Relaxed structures: Pna21 BiInO3(010) on Imma Zn2SnO4(010) [spinel (110)]

1 cell of BiInO3(010) on 1 of Zn2SnO4(010), with [100] along [100]; the film is strained by +4.0% and +0.2% in the plane and −1.3% along its normal. The learned potential PET-MAD placed the film on the substrate, for up to three pairs of terminations. DFT then relaxed up to 6 Å on each side of the interface, with the rest of the substrate held and the rest of the film rigid, and the same atoms of each slab alone.

The interface (14 Bi, 14 In, 106 O, 16 Sn and 32 Zn atoms), relaxed in r2SCAN+rVV10:
182
Lattice="5.9844 0 0 0 8.6596 0 0 0 57.6" pbc="T T F"
O 1.538 4.571 7.275
O 4.448 4.571 7.273
O 1.453 8.418 7.274
O 4.529 8.416 7.275
Zn 1.496 6.496 7.512
Zn 4.489 6.494 7.51
Zn 2.992 0.754 7.705
Zn 0.001 3.574 7.705
Sn 0 0.033 8.665
Sn 2.994 4.294 8.665
O 2.993 6.356 8.823
O 0.001 6.633 8.824
O 5.983 2.065 8.851
O 2.991 2.263 8.851
O 1.391 0.06 10.312
O 4.593 0.06 10.311
O 1.601 4.268 10.312
O 4.385 4.269 10.313
Zn 1.496 2.165 10.365
Zn 4.488 2.165 10.365
Zn 0 5.482 10.399
Zn 2.993 7.506 10.398
O 5.983 2.042 11.791
O 2.991 2.287 11.792
Sn 0 0 11.871
Sn 2.992 4.33 11.871
O 2.992 6.368 11.977
O 0 6.622 11.977
Zn 2.992 1.222 13.43
Zn 0 3.108 13.43
O 1.593 4.335 13.43
O 4.391 4.335 13.43
Zn 1.496 6.495 13.43
Zn 4.488 6.495 13.43
O 1.399 8.654 13.43
O 4.585 8.654 13.43
O 2.992 6.368 14.884
O 0 6.622 14.884
Sn 0 0 14.989
Sn 2.992 4.33 14.989
O 0 2.038 15.095
O 2.992 2.292 15.095
O 1.399 0.006 16.548
O 4.585 0.006 16.548
Zn 1.496 2.165 16.548
Zn 4.488 2.165 16.548
O 1.593 4.324 16.548
O 4.391 4.324 16.548
Zn 0 5.552 16.548
Zn 2.992 7.438 16.548
O 0 2.038 18.002
O 2.992 2.292 18.002
Sn 0 0 18.107
Sn 2.992 4.33 18.107
O 2.992 6.368 18.212
O 0 6.622 18.212
Zn 2.992 1.222 19.666
Zn 0 3.108 19.666
O 1.593 4.335 19.666
O 4.391 4.335 19.666
Zn 1.496 6.495 19.666
Zn 4.488 6.495 19.666
O 1.399 8.654 19.666
O 4.585 8.654 19.666
O 2.992 6.368 21.12
O 0 6.622 21.12
Sn 0 0 21.225
Sn 2.992 4.33 21.225
O 0 2.038 21.331
O 2.992 2.292 21.331
O 1.399 0.006 22.784
O 4.585 0.006 22.784
Zn 1.496 2.165 22.784
Zn 4.488 2.165 22.784
O 1.593 4.324 22.784
O 4.391 4.324 22.784
Zn 0 5.552 22.784
Zn 2.992 7.438 22.784
O 0 2.038 24.237
O 2.992 2.292 24.237
Sn 0 0 24.343
Sn 2.992 4.33 24.343
O 2.992 6.368 24.448
O 0 6.622 24.448
O 1.389 0.032 25.899
O 4.58 0.034 25.9
Zn 2.987 1.246 25.924
Zn 5.982 3.066 25.949
O 1.589 4.291 25.873
O 4.393 4.299 25.904
Zn 1.485 6.488 25.904
Zn 4.469 6.508 25.884
O 2.975 6.307 27.311
O 5.959 6.688 27.276
Sn 5.975 0.085 27.448
Sn 2.977 4.223 27.422
O 5.953 2.093 27.719
O 3.011 2.209 27.665
O 1.402 4.327 28.771
Zn 5.775 5.485 28.771
Zn 3.076 7.522 28.836
O 1.46 8.652 28.929
O 4.204 4.419 29.066
O 4.712 8.534 29.056
Zn 1.451 2.14 29.202
Zn 4.374 2.19 29.37
Sn 2.493 4.847 30.381
O 0.475 6.153 30.527
Sn 0.218 8.198 30.515
O 2.784 2.797 30.554
O 3.326 6.662 30.63
O 5.736 1.595 30.759
O 1.746 0.221 31.744
O 1.992 4.831 32.304
O 5.381 7.733 32.379
Bi 3.183 7.61 32.693
In 0.134 5.609 32.772
In 0.185 1.291 32.868
Bi 3.54 3.302 33.044
O 5.848 3.33 33.407
O 4.101 0.932 33.73
O 4.229 5.4 33.727
O 1.176 0.673 34.633
O 1.056 5.662 34.766
O 2.784 3.303 35.089
In 3.018 1.169 35.571
Bi 0.451 3.731 35.588
In 3.083 5.58 35.576
Bi 5.724 8.011 35.662
O 3.301 7.634 36.163
O 4.998 1.209 36.537
O 4.8 4.914 36.704
O 1.817 4.898 37.273
O 2.06 1.238 37.463
O 0.342 7.639 37.767
In 0.066 5.582 38.346
Bi 2.676 8.001 38.349
In 0.057 1.253 38.387
Bi 3.433 3.673 38.386
O 5.761 3.309 38.967
O 4.047 5.572 39.267
O 4.287 0.568 39.455
O 1.3 0.567 40.043
O 1.055 5.571 40.236
O 2.77 3.308 40.538
In 3.05 1.253 41.117
Bi 0.441 3.672 41.121
In 3.058 5.583 41.159
Bi 5.668 8.002 41.158
O 3.338 7.641 41.736
O 5.053 1.243 42.038
O 4.809 4.898 42.231
O 1.817 4.898 42.816
O 2.06 1.238 43.006
O 0.342 7.639 43.31
In 0.057 1.253 43.931
Bi 3.433 3.673 43.929
In 0.066 5.582 43.889
Bi 2.676 8.001 43.892
O 5.761 3.309 44.511
O 4.047 5.572 44.811
O 4.287 0.568 44.999
O 1.375 0.558 45.585
O 1.061 5.578 45.786
O 2.739 3.273 46.038
Bi 0.488 3.586 46.625
Bi 5.739 7.976 46.611
In 3.104 1.257 46.726
In 3.054 5.654 46.697
O 5.19 1.31 47.365
O 3.486 7.678 47.441
O 4.71 4.777 47.723
O 1.981 4.976 48.396
O 0.515 7.681 48.638
O 2.221 1.315 48.696
In 0.195 5.662 49.18
In 0.186 1.331 49.258
Bi 3.742 3.924 49.599
Bi 3.118 8.042 49.599
O 5.873 3.411 49.666
O 4.391 5.846 50.224
O 4.603 0.602 50.319

The strained slab of Pna21 BiInO3(010) alone (14 Bi, 14 In and 42 O atoms), relaxed in r2SCAN+rVV10:
70
Lattice="5.9844 0 0 0 8.6596 0 0 0 32" pbc="T T F"
O 1.505 4.908 6.82
O 1.727 1.504 6.919
Bi 2.99 3.697 7.546
O 0.247 7.733 7.453
Bi 2.37 8.245 7.545
In 5.931 5.654 7.882
In 5.918 1.325 7.963
O 3.896 5.627 8.449
O 5.609 3.344 8.499
O 4.13 0.645 8.741
O 1.394 0.441 9.416
O 2.635 3.338 9.694
O 0.935 5.625 9.761
In 3.057 1.31 10.439
In 3.009 5.579 10.413
Bi 0.373 3.643 10.523
Bi 5.622 7.908 10.53
O 3.375 7.601 11.097
O 5.054 1.233 11.351
O 4.745 4.884 11.546
O 1.825 4.893 12.135
O 2.068 1.232 12.325
O 0.35 7.634 12.629
In 0.065 1.247 13.249
Bi 3.441 3.667 13.248
In 0.074 5.577 13.208
Bi 2.684 7.996 13.211
O 5.77 3.304 13.829
O 4.055 5.567 14.13
O 4.295 0.562 14.318
O 1.308 0.561 14.906
O 1.064 5.566 15.098
O 2.778 3.303 15.4
In 3.059 1.248 15.979
Bi 0.45 3.667 15.984
In 3.066 5.578 16.021
Bi 5.677 7.996 16.021
O 3.346 7.635 16.598
O 5.062 1.237 16.901
O 4.818 4.892 17.093
O 1.825 4.893 17.678
O 2.068 1.232 17.869
O 0.35 7.634 18.172
In 0.065 1.247 18.793
Bi 3.441 3.667 18.791
In 0.074 5.577 18.752
Bi 2.684 7.996 18.755
O 5.77 3.304 19.373
O 4.055 5.567 19.673
O 4.295 0.562 19.861
O 1.383 0.553 20.447
O 1.069 5.572 20.648
O 2.748 3.268 20.9
Bi 0.497 3.581 21.487
Bi 5.747 7.971 21.473
In 3.113 1.251 21.588
In 3.062 5.649 21.56
O 5.198 1.304 22.227
O 3.494 7.672 22.303
O 4.718 4.771 22.585
O 1.99 4.971 23.258
O 0.523 7.676 23.5
O 2.229 1.31 23.558
In 0.203 5.657 24.042
In 0.194 1.326 24.12
O 5.881 3.405 24.528
Bi 3.75 3.919 24.461
Bi 3.127 8.036 24.461
O 4.399 5.84 25.087
O 4.611 0.596 25.181

The interface (14 Bi, 14 In, 106 O, 16 Sn and 32 Zn atoms), relaxed in r2SCAN+rVV10:
182
Lattice="5.9844 0 0 0 8.6596 0 0 0 57.6" pbc="T T F"
O 0.005 2.157 7.07
O 2.995 2.173 7.066
O 2.994 6.004 7.16
O 0.005 6.984 7.163
Sn 0.003 0.271 7.307
Sn 2.993 4.059 7.306
Zn 1.502 6.497 8.546
Zn 4.493 6.492 8.544
O 1.439 0.024 8.784
O 4.549 0.022 8.781
Zn 2.995 1.258 8.799
Zn 0.001 3.07 8.802
O 1.557 4.306 8.781
O 4.429 4.306 8.782
O 2.991 6.412 10.098
O 5.983 6.577 10.099
Sn 2.993 4.396 10.322
Sn 0 8.593 10.322
O 0 1.984 10.437
O 2.993 2.345 10.434
Zn 0.001 5.582 11.822
Zn 2.993 7.408 11.822
Zn 1.499 2.163 11.852
Zn 4.491 2.166 11.853
O 1.59 4.351 11.863
O 4.395 4.352 11.863
O 1.402 8.638 11.862
O 4.583 8.639 11.862
O 0 2.038 13.305
O 2.992 2.292 13.305
Sn 0 0 13.411
Sn 2.992 4.33 13.411
O 2.992 6.368 13.516
O 0 6.622 13.516
Zn 2.992 1.222 14.97
Zn 0 3.108 14.97
O 1.593 4.335 14.97
O 4.391 4.335 14.97
Zn 1.496 6.495 14.97
Zn 4.488 6.495 14.97
O 1.399 8.654 14.97
O 4.585 8.654 14.97
O 2.992 6.368 16.423
O 0 6.622 16.423
Sn 0 0 16.529
Sn 2.992 4.33 16.529
O 0 2.038 16.634
O 2.992 2.292 16.634
O 1.399 0.006 18.087
O 4.585 0.006 18.087
Zn 1.496 2.165 18.087
Zn 4.488 2.165 18.087
O 1.593 4.324 18.087
O 4.391 4.324 18.087
Zn 0 5.552 18.087
Zn 2.992 7.438 18.087
O 0 2.038 19.541
O 2.992 2.292 19.541
Sn 0 0 19.646
Sn 2.992 4.33 19.646
O 2.992 6.368 19.752
O 0 6.622 19.752
Zn 2.992 1.222 21.205
Zn 0 3.108 21.205
O 1.593 4.335 21.205
O 4.391 4.335 21.205
Zn 1.496 6.495 21.205
Zn 4.488 6.495 21.205
O 1.399 8.654 21.205
O 4.585 8.654 21.205
O 2.992 6.368 22.659
O 0 6.622 22.659
Sn 0 0 22.764
Sn 2.992 4.33 22.764
O 0 2.038 22.87
O 2.992 2.292 22.87
O 1.399 0.006 24.323
O 4.585 0.006 24.323
Zn 1.496 2.165 24.323
Zn 4.488 2.165 24.323
O 1.593 4.324 24.323
O 4.391 4.324 24.323
Zn 0 5.552 24.323
Zn 2.992 7.438 24.323
O 5.984 2.031 25.76
O 2.995 2.3 25.768
Sn 2.991 4.334 25.895
Sn 0.002 8.647 25.865
O 2.989 6.374 25.994
O 5.984 6.613 25.977
Zn 5.944 3.193 27.349
Zn 3.027 1.185 27.378
Zn 1.504 6.481 27.416
Zn 4.471 6.494 27.45
O 1.428 8.622 27.41
O 4.603 8.61 27.409
O 1.593 4.363 27.459
O 4.346 4.389 27.46
O 5.96 2.023 28.928
O 0.036 6.598 28.868
O 2.981 2.264 29.02
O 2.952 6.42 29.019
Sn 0.054 8.631 28.96
Sn 2.926 4.375 29.104
Zn 1.436 2.2 30.231
Zn 4.521 2.189 30.328
Zn 5.827 5.338 30.323
O 4.667 0.025 30.386
O 4.342 4.143 30.448
Zn 2.998 7.716 30.517
O 1.381 0.245 30.589
O 1.455 4.128 30.557
O 5.043 1.839 32.21
O 5.494 5.781 32.24
Bi 5.795 8.442 32.398
O 3.47 7.852 32.513
Bi 0.741 4.073 33.109
In 3.582 5.839 33.126
In 3.319 1.579 33.319
O 3.128 3.706 33.644
O 1.453 1.04 33.923
O 1.585 5.861 33.982
O 4.582 0.799 34.823
O 4.456 5.89 35.042
O 0.123 3.626 35.232
In 0.404 1.495 35.725
In 0.48 5.919 35.817
Bi 3.841 3.985 35.863
Bi 3.056 8.224 35.883
O 0.696 7.944 36.432
O 2.402 1.491 36.7
O 2.193 5.2 36.922
O 5.184 5.19 37.483
O 5.426 1.53 37.673
O 3.709 7.931 37.977
In 3.423 1.545 38.597
Bi 0.815 3.965 38.596
In 3.433 5.875 38.556
Bi 0.058 8.294 38.559
O 3.144 3.601 39.177
O 1.429 5.865 39.478
O 1.669 0.86 39.666
O 4.666 0.859 40.253
O 4.422 5.863 40.446
O 0.152 3.601 40.748
In 0.433 1.546 41.327
Bi 3.808 3.965 41.331
In 0.44 5.876 41.369
Bi 3.051 8.294 41.368
O 0.72 7.933 41.946
O 2.436 1.535 42.249
O 2.192 5.19 42.441
O 5.184 5.19 43.026
O 5.426 1.53 43.216
O 3.709 7.931 43.52
In 3.423 1.545 44.141
Bi 0.815 3.965 44.139
In 3.433 5.875 44.099
Bi 0.058 8.294 44.102
O 3.144 3.601 44.721
O 1.429 5.865 45.021
O 1.669 0.86 45.209
O 4.742 0.851 45.795
O 4.427 5.87 45.996
O 0.121 3.566 46.248
Bi 3.855 3.878 46.835
Bi 3.121 8.269 46.821
In 0.486 1.549 46.936
In 0.436 5.947 46.908
O 2.572 1.602 47.575
O 0.868 7.97 47.651
O 2.092 5.069 47.933
O 5.348 5.269 48.606
O 3.881 7.973 48.848
O 5.588 1.608 48.906
In 3.562 5.954 49.39
In 3.552 1.624 49.468
Bi 1.124 4.217 49.809
Bi 0.501 8.334 49.809
O 3.255 3.703 49.876
O 1.773 6.138 50.434
O 1.985 0.894 50.529
